Relaxed structures from a DFT study of As on N's site in YAl3N4 (Cm)

They can include metastable forms and reference structures, such as a clean host or a free molecule. Learned potentials proposed many of the starting structures, and made any amorphous part.

A periodic cell (Al27AsN35Y9, charge +4), relaxed in r2SCAN:
72
Lattice="0 -9.8123 0 9.1326 0 5.0285 -8.6343 -4.9061 5.0669" pbc="T T T"
N 0.14 -8.155 1.343
N 0.134 -1.641 1.339
N 0.182 -4.899 1.367
Al 1.861 -4.894 2.111
Al 1.655 -7.798 2.238
Al 1.66 -1.982 2.225
Al -1.327 -11.41 2.493
Al -1.328 -8.198 2.492
Al -1.267 -4.898 2.513
N -1.153 -9.804 3.454
N 4.837 -8.175 3.488
N -1.294 -6.557 3.464
N 4.677 -4.9 3.477
N -1.299 -3.239 3.465
N 4.838 -1.626 3.486
N -4.661 -9.807 3.969
N 7.219 -9.802 4.001
N 1.335 -8.127 4.013
N 1.212 -4.895 3.968
N 1.335 -1.661 4.003
N -4.853 -6.318 4.072
N -4.88 -3.487 4.093
Al 6.33 -4.9 4.426
Al -5.582 -11.439 4.509
Al 0.433 -9.801 4.505
Al -5.574 -8.172 4.502
Al 0.326 -6.547 4.512
Al 0.326 -3.245 4.509
Al 6.428 -8.11 4.559
Al 6.432 -1.686 4.554
Y -2.696 -9.804 5.028
Y 3.139 -4.894 5.025
Y 3.316 -8.102 5.069
Y -8.452 -4.896 5.052
Y 3.312 -1.691 5.062
Y -2.756 -6.459 5.156
Y -2.773 -3.339 5.153
As -5.205 -4.914 5.486
N 3.357 -9.805 6.33
N 0.146 -12.925 6.423
N -2.59 -11.442 6.382
N -2.589 -8.171 6.385
N 0.14 -6.681 6.425
N -2.085 -4.896 6.43
N 0.1 -9.804 6.495
N 6.058 -8.187 6.532
N 6.134 -4.901 6.492
N 6.062 -1.609 6.529
N -5.804 -11.429 6.563
N -5.803 -8.176 6.557
N 3.474 -6.403 6.573
N 3.48 -3.387 6.577
Al 5.3 -6.541 7.039
Al 5.309 -3.257 7.013
Al -0.879 -11.405 7.103
Al 5.046 -9.806 7.142
Al -0.879 -8.206 7.105
Al -0.411 -4.895 7.154
Al 1.749 -12.897 7.386
Al 1.747 -6.707 7.383
Al -3.998 -11.448 7.55
Al 1.852 -9.804 7.453
Al -3.999 -8.164 7.548
Al -3.146 -4.899 7.891
N 1.576 -4.897 8.018
Al 3.444 -4.896 7.987
N 1.99 -11.408 8.474
N 1.994 -8.198 8.469
N -1.413 -11.41 8.995
N -1.41 -8.2 8.998
Y 0.48 -11.409 10.075
Y 0.488 -8.201 10.073

A periodic cell (Al27AsN35Y9, charge +1, atomic moments summing to 0.6 μB), relaxed in r2SCAN:
72
Lattice="0 -9.8123 0 9.1326 0 5.0285 -8.6343 -4.9061 5.0669" pbc="T T T"
N 0.015 -8.109 1.317
N 0.059 -1.668 1.337
N 0.123 -4.887 1.383
Al 1.817 -4.915 2.131
Al 1.611 -7.936 2.193
Al 1.626 -1.93 2.221
Al -1.406 -8.16 2.489
Al -1.377 -4.908 2.481
Al -1.394 -1.636 2.492
N -1.24 -9.809 3.439
N 4.718 -4.913 3.436
N 4.867 -8.14 3.494
N -1.302 -6.532 3.496
N -1.284 -3.269 3.486
N 4.871 -1.693 3.511
N -4.666 -6.585 3.817
N -4.66 -3.259 3.847
N -4.647 -9.822 3.939
N 1.178 -8.132 4.006
Al -5.529 -4.928 4.04
N 1.228 -4.91 3.991
N 1.196 -1.682 4.015
Al -5.536 -11.451 4.418
Al -5.531 -8.193 4.399
Al 0.34 -9.811 4.489
Al 0.307 -6.526 4.54
Al 6.33 -4.914 4.461
Al 0.319 -3.3 4.545
Al 6.41 -8.119 4.567
Al 6.415 -1.71 4.57
Y 3.207 -8.215 4.925
Y 3.189 -4.917 5.026
Y 3.223 -1.627 4.954
Y -2.729 -9.815 5.051
Y -2.836 -6.5 5.095
Y -8.544 -4.894 5.079
Y -2.804 -3.319 5.09
N 3.346 -9.821 6.326
N 3.359 -6.606 6.296
N 3.371 -3.242 6.32
N -2.574 -11.465 6.379
N -2.574 -8.169 6.383
N -2.303 -4.911 6.393
N 0.081 -9.819 6.498
N 6.03 -8.197 6.506
N 0.134 -6.592 6.519
As -5.629 -4.877 6.48
N 6.014 -4.914 6.468
N 0.139 -3.235 6.517
N 6.042 -1.636 6.513
N -5.85 -11.428 6.561
N -5.839 -8.204 6.567
Al 5.071 -6.589 7.038
Al -0.867 -11.452 7.125
Al 5.043 -9.819 7.098
Al -0.866 -8.184 7.126
Al -0.653 -4.916 7.147
Al 5.082 -3.249 7.052
Al 1.862 -9.826 7.439
Al 1.869 -6.619 7.399
Al 1.872 -3.22 7.41
Al -4.007 -11.45 7.535
Al -4.001 -8.186 7.544
Al -3.364 -4.92 7.849
N 1.907 -4.923 8.287
N 1.996 -11.447 8.447
N 1.994 -8.207 8.443
N -1.393 -11.423 9.004
N -1.385 -8.219 9.011
N -1.426 -4.916 9.024
Y 0.51 -11.379 10.06
Y 0.521 -8.209 10.063

A periodic cell (Al27AsN35Y9, charge -1, atomic moments summing to 0.5 μB), relaxed in r2SCAN:
72
Lattice="0 -9.8123 0 9.1326 0 5.0285 -8.6343 -4.9061 5.0669" pbc="T T T"
N -0.092 -8.107 1.317
N -0.052 -4.8 1.372
N 0.033 -1.657 1.428
N 2.79 -3.324 1.544
Al 1.713 -4.908 2.041
Al 1.609 -7.82 2.117
Al 1.682 -1.849 2.233
Al -1.433 -11.46 2.549
Al -1.416 -8.163 2.573
Al -1.44 -4.864 2.557
Al 5.352 -6.565 2.995
N -1.305 -9.82 3.519
N -1.334 -6.511 3.539
N 4.931 -4.821 3.533
N 4.93 -1.705 3.539
N -1.393 -3.25 3.604
N 5.086 -8.28 3.665
N -4.667 -6.562 3.826
N -4.717 -3.209 3.81
N -4.674 -9.822 3.906
N 1.091 -8.132 3.95
N 1.149 -4.887 3.935
N 1.179 -11.491 4.048
N 7.175 -6.508 3.968
Al -5.521 -4.896 4.085
Al -5.667 -11.416 4.338
Al -5.523 -8.192 4.383
Al 0.319 -9.804 4.489
Al 0.294 -6.515 4.529
Al 6.445 -4.794 4.63
Al 0.275 -3.29 4.55
Al 6.48 -1.69 4.597
Al 6.574 -8.255 4.739
Y 3.194 -8.184 4.746
Y 3.182 -4.97 4.849
Y 3.231 -1.626 4.942
Y -8.558 -11.35 5.061
Y -2.805 -9.869 5.118
Y -8.533 -8.125 5.059
Y -2.84 -6.496 5.119
Y -2.95 -13.119 5.215
Y -8.41 -4.902 5.157
N -6.356 -11.308 6.105
N 3.37 -6.611 6.232
N 3.371 -3.3 6.23
N 3.361 -9.774 6.257
N -2.548 -8.177 6.384
N -2.279 -4.922 6.438
N -2.433 -11.483 6.456
N 0.108 -9.784 6.488
N 0.159 -6.587 6.516
N 6.008 -4.893 6.543
N 0.169 -3.281 6.517
N 6.025 -1.631 6.517
As -5.657 -14.641 6.571
N 6.049 -8.196 6.6
Al 5.047 -6.583 7.035
Al 5.036 -3.244 7.049
Al -0.696 -11.458 7.119
Al 5.026 -9.797 7.088
Al -0.833 -8.174 7.133
Al -0.622 -4.93 7.19
Al 1.881 -9.784 7.366
Al 1.914 -6.607 7.366
Al 1.901 -3.265 7.351
Al -3.953 -8.185 7.579
Al -3.395 -4.956 7.849
N 1.897 -11.438 8.275
N 1.944 -4.933 8.29
N 2.023 -8.197 8.413
N -1.287 -8.171 9.037
N -1.255 -4.977 9.093

A periodic cell (Al27AsN35Y9), relaxed in r2SCAN:
72
Lattice="0 -9.8123 0 9.1326 0 5.0285 -8.6343 -4.9061 5.0669" pbc="T T T"
N -0.123 -8.132 1.288
N -0.043 -4.811 1.377
N 0.028 -1.67 1.401
Al 1.558 -7.904 2.087
Al 1.711 -4.904 2.052
Al 1.679 -1.852 2.21
Al -1.417 -11.458 2.544
Al -1.446 -4.873 2.547
Al -1.439 -8.16 2.552
N -1.287 -9.804 3.503
N -1.332 -6.518 3.535
N 4.862 -4.902 3.517
N 4.907 -1.709 3.534
N 5.033 -8.197 3.622
N -1.378 -3.263 3.587
N -4.723 -13.02 3.825
N -4.668 -6.566 3.831
N -4.686 -9.829 3.923
N 1.147 -8.104 3.933
N 1.192 -4.907 3.94
N 1.168 -11.493 4.027
Al -5.52 -4.901 4.107
Al -5.657 -11.425 4.4
Al -5.527 -8.189 4.41
Al 0.333 -9.791 4.473
Al 0.297 -6.514 4.527
Al 0.285 -3.297 4.538
Al 6.415 -4.801 4.626
Al 6.452 -1.696 4.599
Al 6.542 -8.233 4.728
Y 3.206 -8.191 4.813
Y 3.181 -4.919 4.939
Y 3.208 -1.613 4.924
Y -8.56 -8.147 5.045
Y -8.566 -11.352 5.069
Y -2.793 -9.862 5.096
Y -2.844 -6.496 5.132
Y -8.455 -4.925 5.12
Y -2.937 -13.116 5.197
N -6.312 -11.354 6.222
N 3.365 -6.6 6.231
N 3.362 -9.77 6.261
N 3.379 -3.257 6.253
N -2.354 -11.475 6.405
N -2.557 -8.191 6.395
N -2.284 -4.911 6.433
N 0.145 -9.765 6.477
N 0.155 -6.587 6.514
N 5.99 -4.891 6.535
N 0.203 -3.284 6.509
N 6.028 -1.624 6.529
N -5.853 -8.24 6.596
N 6.021 -8.194 6.587
As -5.677 -4.854 6.564
Al 5.044 -6.58 7.05
Al -0.628 -11.448 7.084
Al 5.025 -9.808 7.104
Al -0.839 -8.175 7.131
Al 5.046 -3.224 7.07
Al -0.625 -4.922 7.172
Al 1.894 -9.776 7.393
Al 1.905 -6.604 7.378
Al 1.914 -3.249 7.382
Al -3.979 -8.209 7.57
Al -3.386 -4.935 7.858
Al -3.135 -11.456 8.016
N 1.911 -11.426 8.32
N 1.951 -4.928 8.29
N 2.025 -8.185 8.424
N -1.433 -11.406 9.023
N -1.324 -8.183 9.036
N -1.325 -4.959 9.073

A periodic cell (Al27AsN35Y9, charge +1, atomic moments summing to 0.6 μB), relaxed in r2SCAN:
72
Lattice="0 -9.8123 0 9.1326 0 5.0285 -8.6343 -4.9061 5.0669" pbc="T T T"
N -0.15 -8.143 1.27
N 0.002 -4.824 1.376
N 0.038 -1.655 1.389
Al 1.474 -7.904 2.126
Al 1.73 -4.909 2.081
Al 1.637 -1.88 2.237
Al -1.417 -11.446 2.54
Al -1.428 -4.882 2.536
Al -1.453 -8.166 2.556
N -1.289 -9.808 3.506
N -1.323 -6.519 3.527
N 4.85 -4.896 3.508
N 4.902 -1.696 3.523
N 5.02 -8.186 3.624
N -1.347 -3.26 3.56
N -4.672 -6.566 3.836
N -4.715 -3.217 3.837
N -4.694 -9.833 3.935
N 1.132 -8.114 3.95
N 1.209 -4.907 3.949
N 1.181 -11.481 4.032
Al -5.524 -4.907 4.068
Al -5.652 -11.435 4.387
Al -5.531 -8.186 4.397
Al 0.321 -9.791 4.491
Al 0.297 -6.513 4.534
Al 0.3 -3.299 4.539
Al 6.404 -4.801 4.62
Al 6.44 -1.71 4.609
Al 6.521 -8.214 4.745
Y 3.201 -8.191 4.82
Y 3.221 -1.617 4.942
Y -8.592 -11.352 5.048
Y -8.563 -8.155 5.04
Y 3.193 -4.919 4.957
Y -2.795 -9.86 5.102
Y -2.839 -6.486 5.128
Y -8.499 -4.928 5.082
Y -2.896 -13.122 5.17
N -6.311 -11.406 6.245
N 3.365 -6.606 6.241
N 3.36 -9.773 6.269
N 3.39 -3.255 6.269
N -2.364 -11.48 6.4
N -2.555 -8.182 6.392
N -2.268 -4.905 6.417
As -5.627 -14.611 6.529
N 0.141 -9.77 6.484
N 0.157 -6.592 6.51
N 6.001 -4.894 6.532
N 0.208 -3.275 6.5
N 6.032 -1.625 6.532
N -5.847 -8.205 6.592
N 6.011 -8.197 6.599
Al -0.639 -11.446 7.075
Al 5.019 -9.811 7.112
Al -0.841 -8.176 7.129
Al 5.044 -6.582 7.054
Al -0.605 -4.922 7.143
Al 5.06 -3.229 7.073
Al 1.891 -9.78 7.395
Al 1.899 -6.612 7.375
Al 1.915 -3.243 7.379
Al -3.966 -8.198 7.573
Al -3.266 -4.923 7.911
Al -3.15 -11.452 8.007
N 1.909 -11.43 8.334
N 1.935 -4.927 8.28
N 2.015 -8.188 8.426
N -1.448 -11.403 9.02
N -1.332 -8.183 9.037
N -1.373 -4.953 9.051

A periodic cell (Al54AsN71Y18), relaxed in r2SCAN:
144
Lattice="-6.4205 -3.2708 -10.0826 -5.9223 -11.4476 0.0128 -11.8446 6.5415 0.0256" pbc="T T T"
Y -12.285 -1.606 -10.066
Y -18.338 -9.754 -10.026
Y -24.067 -8.201 -10.024
Y -18.454 -6.575 -9.963
Y -18.331 -3.333 -10.026
N -21.741 -4.805 -8.87
N -12.352 -13.057 -8.768
N -12.258 -9.709 -8.756
N -17.844 -8.164 -8.703
N -12.129 -6.517 -8.741
N -17.896 -4.951 -8.723
N -12.162 -3.256 -8.739
N -18.084 -1.687 -8.703
N -12.171 0.046 -8.725
N -18.195 1.542 -8.731
N -15.38 -9.844 -8.587
As -21.182 -8.153 -8.564
N -9.485 -8.165 -8.619
N -15.276 -6.551 -8.576
N -9.521 -4.901 -8.623
N -15.353 -3.276 -8.578
N -9.564 -1.631 -8.618
N -15.429 -0.082 -8.555
Al -10.529 -9.764 -8.071
Al -10.695 -12.803 -7.981
Al -16.192 -8.184 -7.988
Al -10.446 -6.54 -7.998
Al -16.19 -4.932 -8.047
Al -10.472 -3.273 -7.987
Al -16.379 -1.691 -7.964
Al -10.464 0.015 -7.971
Al -16.559 1.387 -7.903
Al -13.669 -9.815 -7.618
Al -13.566 -6.539 -7.598
Al -7.8 -4.923 -7.629
Al -13.609 -3.256 -7.608
Al -19.575 -1.654 -7.596
Al -7.837 -1.624 -7.638
Al -13.626 -0.006 -7.592
Al -18.955 -8.214 -7.272
Al -18.743 -4.908 -7.141
N -7.668 -3.272 -6.653
N -13.562 -11.429 -6.617
N -13.535 -8.171 -6.626
N -7.657 -6.57 -6.629
N -13.521 -4.896 -6.634
N -19.343 -3.252 -6.557
N -13.484 -1.637 -6.633
N -13.376 1.553 -6.514
N -19.217 -6.549 -6.448
N -11.035 -9.813 -6.153
N -16.966 -8.233 -6.078
N -11.049 -6.548 -6.129
N -17.024 -4.875 -6.112
N -11.036 -3.287 -6.119
N -16.928 -1.583 -6.074
N -5.202 -1.572 -6.121
N -10.958 -0.05 -6.087
N -17.061 1.604 -6.068
Al -11.96 -11.41 -5.577
Al -11.914 -8.192 -5.619
Al -6.063 -6.544 -5.565
Al -11.918 -4.91 -5.602
Al -6.057 -3.251 -5.636
Al -11.892 -1.647 -5.598
Al -17.798 -3.14 -5.458
Al -11.843 1.521 -5.461
Al -17.727 -6.603 -5.356
Y -9.095 -9.83 -5.066
Y -20.964 -6.534 -5.133
Y -15.044 -4.907 -5.064
Y -15.059 1.678 -5.115
Y -15.006 -8.243 -5.016
Y -9.145 -6.544 -5.006
Y -9.131 -3.278 -5.006
Y -14.981 -1.572 -5.036
Y -9.066 -0.04 -4.968
N -14.918 -3.254 -3.763
N -8.967 -11.489 -3.727
N -8.998 -8.203 -3.69
N -14.924 -6.562 -3.735
N -9.043 -4.905 -3.653
N -14.914 0.092 -3.711
N -14.919 3.304 -3.742
N -12.234 -8.206 -3.595
N -6.374 -6.528 -3.581
N -12.251 -4.91 -3.59
N -18.184 -3.256 -3.551
N -6.343 -3.266 -3.579
N -9.017 -1.673 -3.614
N -12.242 -1.61 -3.587
N -6.335 -0.001 -3.563
N -8.988 1.61 -3.631
N -18.13 -6.576 -3.473
N -12.205 1.631 -3.502
Al -13.181 -6.58 -3.007
Al -13.194 -3.233 -3.011
Al -7.3 -8.168 -2.919
Al -19.118 -4.92 -2.902
Al -7.325 -4.899 -2.944
Al -7.294 -1.652 -2.916
Al -13.223 0.027 -2.935
Al -7.27 1.624 -2.918
Al -13.235 3.26 -2.939
Al -10.466 -8.201 -2.566
Al -16.379 -6.575 -2.574
Al -4.544 -3.259 -2.621
Al -16.416 -3.239 -2.648
Al -16.425 0.039 -2.625
Al -4.527 -0.017 -2.611
Al -10.509 -4.909 -2.525
Al -10.505 -1.643 -2.516
Al -10.461 1.624 -2.521
N -16.31 -4.891 -1.73
N -16.327 -1.612 -1.72
N -10.312 -9.845 -1.601
N -10.399 -6.575 -1.553
N -4.456 -4.894 -1.626
N -4.412 -1.636 -1.615
N -10.334 3.275 -1.559
N -10.462 -3.275 -1.492
N -10.367 0.002 -1.519
N -13.765 -6.573 -1.197
N -13.806 -3.208 -1.224
N -7.842 -8.169 -1.072
N -7.917 -4.904 -1.089
N -7.862 -1.65 -1.052
N -13.798 0.01 -1.097
N -1.86 -0.011 -1.074
N -7.817 1.632 -1.052
N -13.805 3.257 -1.095
Al -14.634 -4.889 -0.923
Al -8.686 -9.82 -0.554
Al -2.847 -4.914 -0.596
Al -14.757 -1.608 -0.634
Al -2.795 -1.628 -0.58
Al -8.723 3.266 -0.568
Al -8.754 -6.562 -0.548
Al -8.786 -3.275 -0.545
Al -8.722 0.003 -0.536
Y -5.859 -8.114 -0.001
Y -5.98 -4.846 -0.032
Y -5.906 -1.612 0.002
Y -11.888 3.196 -0.008

A periodic cell (Al54AsN71Y18, charge +2), relaxed in r2SCAN:
144
Lattice="-6.4205 -3.2708 -10.0826 -5.9223 -11.4476 0.0128 -11.8446 6.5415 0.0256" pbc="T T T"
Y -12.318 -1.589 -10.064
Y -18.288 -9.735 -9.989
Y -18.285 -6.62 -9.966
Y -18.265 -3.328 -10.03
N -12.193 -9.814 -8.759
N -19.324 -8.187 -8.801
N -12.199 -6.543 -8.762
N -12.22 -13.059 -8.744
N -18.116 -4.978 -8.667
N -12.198 -3.247 -8.747
N -18.129 -1.672 -8.705
N -12.197 0.071 -8.704
N -18.155 1.586 -8.718
N -15.441 -9.839 -8.647
As -21.227 -8.184 -8.59
N -9.53 -8.149 -8.622
N -15.443 -6.533 -8.633
N -9.546 -4.908 -8.628
N -15.452 -3.306 -8.593
N -9.543 -1.634 -8.633
N -15.438 -0.108 -8.551
N -21.358 -4.802 -8.541
Al -10.496 -9.742 -8.006
Al -10.5 -6.541 -8.017
Al -10.493 -3.276 -8
Al -16.425 -1.706 -7.961
Al -10.476 -0.016 -7.979
Al -10.619 -12.777 -7.878
Al -16.396 -4.907 -7.946
Al -16.552 1.32 -7.855
Al -15.743 -8.187 -7.772
Al -7.787 -1.654 -7.651
Al -13.628 -9.9 -7.638
Al -13.627 -6.465 -7.638
Al -19.593 -4.905 -7.551
Al -7.794 -4.921 -7.631
Al -13.675 -3.256 -7.636
Al -19.613 -1.641 -7.592
Al -13.661 -0.008 -7.573
Al -18.886 -8.188 -7.047
N -13.852 -8.185 -6.734
N -13.553 -4.881 -6.657
N -7.648 -3.274 -6.665
N -13.574 -11.469 -6.634
N -7.689 -6.556 -6.622
N -19.48 -3.268 -6.589
N -13.516 -1.651 -6.627
N -13.43 1.541 -6.453
N -19.351 -6.466 -6.449
N -17.074 -8.19 -6.304
N -11.167 -6.581 -6.163
N -11.146 -9.777 -6.141
N -16.899 -4.838 -6.066
N -11.036 -3.304 -6.133
N -16.996 -1.625 -6.094
N -5.197 -1.573 -6.073
N -10.972 -0.072 -6.102
N -17.073 1.57 -6.047
Al -11.987 -11.423 -5.552
Al -12.023 -8.185 -5.603
Al -11.948 -4.903 -5.628
Al -6.053 -3.273 -5.619
Al -17.868 -3.235 -5.565
Al -11.912 -1.679 -5.602
Al -6.092 -6.579 -5.55
Al -17.814 -6.355 -5.446
Al -11.894 1.431 -5.448
Y -9.229 -6.559 -5.054
Y -9.181 -9.825 -5.046
Y -14.97 -4.873 -4.983
Y -9.123 -3.29 -5.027
Y -15.045 -1.591 -5.047
Y -3.224 -1.643 -5.049
Y -9.076 -0.048 -4.98
Y -15.097 1.648 -5.044
Y -15.2 -8.21 -4.928
N -8.962 -11.457 -3.684
N -9.011 -8.186 -3.708
N -14.887 -6.564 -3.689
N -9.004 -4.94 -3.694
N -14.871 -3.204 -3.688
N -14.889 0.035 -3.672
N -8.982 1.611 -3.652
N -14.886 3.262 -3.686
N -12.25 -8.209 -3.609
N -12.247 -4.907 -3.607
N -18.171 -3.253 -3.56
N -6.315 -3.286 -3.577
N -8.979 -1.683 -3.642
N -12.194 -1.608 -3.584
N -6.334 -0.002 -3.566
N -18.111 -6.554 -3.526
N -6.327 -6.563 -3.546
N -12.161 1.628 -3.512
Al -7.31 -8.179 -2.966
Al -13.15 -6.592 -2.986
Al -7.294 -4.928 -2.961
Al -13.143 -3.203 -2.981
Al -19.107 -4.89 -2.904
Al -7.269 -1.666 -2.929
Al -13.192 0.003 -2.921
Al -7.272 1.619 -2.924
Al -13.191 3.261 -2.937
Al -10.468 -8.193 -2.57
Al -16.381 -6.554 -2.578
Al -10.489 -4.914 -2.584
Al -4.529 -3.277 -2.595
Al -16.405 -3.223 -2.637
Al -16.382 0.009 -2.569
Al -4.536 -0.011 -2.595
Al -10.466 -1.652 -2.546
Al -10.433 1.605 -2.504
N -16.265 -4.882 -1.737
N -10.345 -9.833 -1.596
N -10.403 -6.548 -1.584
N -4.422 -4.904 -1.606
N -10.391 -3.302 -1.556
N -16.255 -1.633 -1.587
N -4.395 -1.638 -1.621
N -10.323 3.281 -1.575
N -10.335 -0.024 -1.544
N -13.694 -6.597 -1.155
N -7.878 -8.184 -1.104
N -7.877 -4.921 -1.096
N -13.678 -3.2 -1.146
N -7.833 -1.656 -1.064
N -13.753 0.015 -1.061
N -1.848 0.001 -1.063
N -7.832 1.619 -1.059
N -13.766 3.268 -1.084
Al -14.575 -4.888 -0.94
Al -8.72 -9.832 -0.567
Al -8.757 -6.556 -0.612
Al -2.814 -4.901 -0.581
Al -8.742 -3.277 -0.596
Al -14.641 -1.621 -0.582
Al -2.781 -1.63 -0.582
Al -8.71 3.262 -0.566
Al -8.717 -0.021 -0.535
Y -5.946 -8.171 -0.049
Y -17.633 -4.923 0.026
Y -5.944 -4.902 -0.028
Y -5.889 -1.614 -0.012
Y -11.857 3.22 0.004

A periodic cell (Al54AsN71Y18, charge +4), relaxed in r2SCAN:
144
Lattice="-6.4205 -3.2708 -10.0826 -5.9223 -11.4476 0.0128 -11.8446 6.5415 0.0256" pbc="T T T"
Y -18.381 -9.758 -9.998
Y -18.363 -6.615 -10
As -20.797 -8.186 -9.644
N -12.208 -13.055 -8.757
N -17.68 -8.192 -8.764
N -12.148 -6.546 -8.759
N -18.148 1.611 -8.754
N -12.123 -9.814 -8.74
N -18.059 -4.941 -8.743
N -12.183 -3.244 -8.746
N -18.076 -1.631 -8.726
N -12.147 0.027 -8.739
N -15.275 -9.872 -8.61
N -9.476 -8.161 -8.644
N -15.293 -6.489 -8.594
N -21.349 -4.894 -8.581
N -9.514 -4.903 -8.636
N -15.412 -3.268 -8.602
N -9.504 -1.637 -8.634
N -15.427 -0.006 -8.578
Al -10.442 -9.729 -7.995
Al -16.045 -8.188 -8.033
Al -10.455 -6.536 -8.032
Al -16.35 -4.918 -8.008
Al -10.471 -3.261 -8.018
Al -16.386 -1.703 -7.971
Al -10.427 0.005 -8.008
Al -10.74 -12.634 -7.828
Al -16.677 1.198 -7.833
Al -13.582 -9.852 -7.595
Al -13.586 -6.508 -7.62
Al -19.54 -4.916 -7.62
Al -7.788 -4.892 -7.645
Al -13.651 -3.247 -7.637
Al -7.777 -1.654 -7.642
Al -19.58 -1.627 -7.622
Al -13.599 0.004 -7.594
Al -18.694 -8.196 -7.265
N -19.345 -6.549 -6.665
N -7.613 -6.545 -6.654
N -19.465 -3.28 -6.675
N -7.602 -3.273 -6.659
N -13.484 -11.476 -6.621
N -13.587 -8.178 -6.619
N -13.517 -4.875 -6.632
N -13.545 -1.619 -6.604
N -13.397 1.629 -6.62
N -11.069 -6.548 -6.16
N -11.025 -9.807 -6.121
N -17.006 -8.174 -6.116
N -16.927 -4.867 -6.104
N -11.019 -3.265 -6.142
N -16.926 -1.627 -6.093
N -5.11 -1.596 -6.067
N -10.975 -0.03 -6.119
N -17.001 1.593 -6.065
Al -11.887 -4.891 -5.684
Al -11.921 -8.187 -5.636
Al -6.018 -3.267 -5.597
Al -17.878 -3.238 -5.645
Al -11.888 -1.633 -5.646
Al -11.931 -11.412 -5.51
Al -6.052 -6.581 -5.541
Al -17.825 -6.451 -5.547
Al -11.859 1.53 -5.492
Y -9.15 -6.513 -5.07
Y -15.01 -4.886 -5.073
Y -15.006 1.585 -5.102
Y -9.077 -9.817 -5.025
Y -15.052 -8.082 -4.977
Y -20.872 -6.572 -5.042
Y -9.098 -3.243 -5.03
Y -15.011 -1.73 -4.968
Y -9.056 0.024 -5.026
N -8.97 -11.482 -3.691
N -9.063 -8.142 -3.728
N -18.267 -6.625 -3.652
N -9.018 -4.892 -3.692
N -18.283 -3.187 -3.683
N -9.002 -1.61 -3.674
N -14.949 -0.045 -3.704
N -9.031 1.713 -3.702
N -14.979 3.203 -3.744
N -12.241 -8.196 -3.588
N -6.369 -6.529 -3.579
N -12.186 -4.902 -3.592
N -6.353 -3.261 -3.587
N -12.221 -1.61 -3.589
N -6.357 0.031 -3.561
N -14.844 -6.402 -3.503
N -14.828 -3.401 -3.479
N -12.27 1.585 -3.546
Al -12.997 -6.565 -3.074
Al -12.98 -3.24 -3.078
Al -7.377 -8.122 -2.986
Al -7.32 -4.886 -2.951
Al -13.296 3.197 -2.974
Al -19.101 -4.906 -2.898
Al -7.297 -1.625 -2.938
Al -13.25 -0.028 -2.929
Al -7.316 1.659 -2.94
Al -16.624 -6.64 -2.676
Al -16.644 -3.163 -2.699
Al -10.464 -8.197 -2.554
Al -4.61 -6.527 -2.623
Al -4.58 -3.282 -2.613
Al -4.55 -0.016 -2.611
Al -10.508 1.625 -2.575
Al -10.424 -4.896 -2.525
Al -10.448 -1.602 -2.547
Al -14.829 -4.89 -2.095
N -16.657 -4.899 -2.008
N -10.351 -9.844 -1.605
N -10.476 -6.551 -1.562
N -4.489 -4.927 -1.613
N -10.448 -3.239 -1.556
N -16.384 -1.647 -1.612
N -4.435 -1.642 -1.627
N -10.364 0.031 -1.572
N -10.447 3.289 -1.611
N -7.943 -8.17 -1.14
N -7.945 -4.898 -1.095
N -7.875 -1.605 -1.083
N -13.829 -0.089 -1.076
N -1.848 -0.012 -1.064
N -7.892 1.73 -1.081
N -13.849 3.228 -1.13
N -14.035 -6.322 -0.982
N -14.034 -3.49 -0.957
Al -8.736 -9.851 -0.578
Al -8.804 -6.549 -0.565
Al -2.878 -4.942 -0.6
Al -8.768 -3.232 -0.552
Al -14.792 -1.669 -0.554
Al -2.819 -1.627 -0.604
Al -8.746 0.035 -0.557
Al -8.856 3.303 -0.559
Y -6.058 -8.138 -0.028
Y -17.585 -4.9 0.004
Y -6 -4.904 -0.004
Y -5.927 -1.625 -0.007
Y -11.882 -0.02 0.02
Y -5.926 1.662 -0.013
Y -11.973 3.235 -0.02
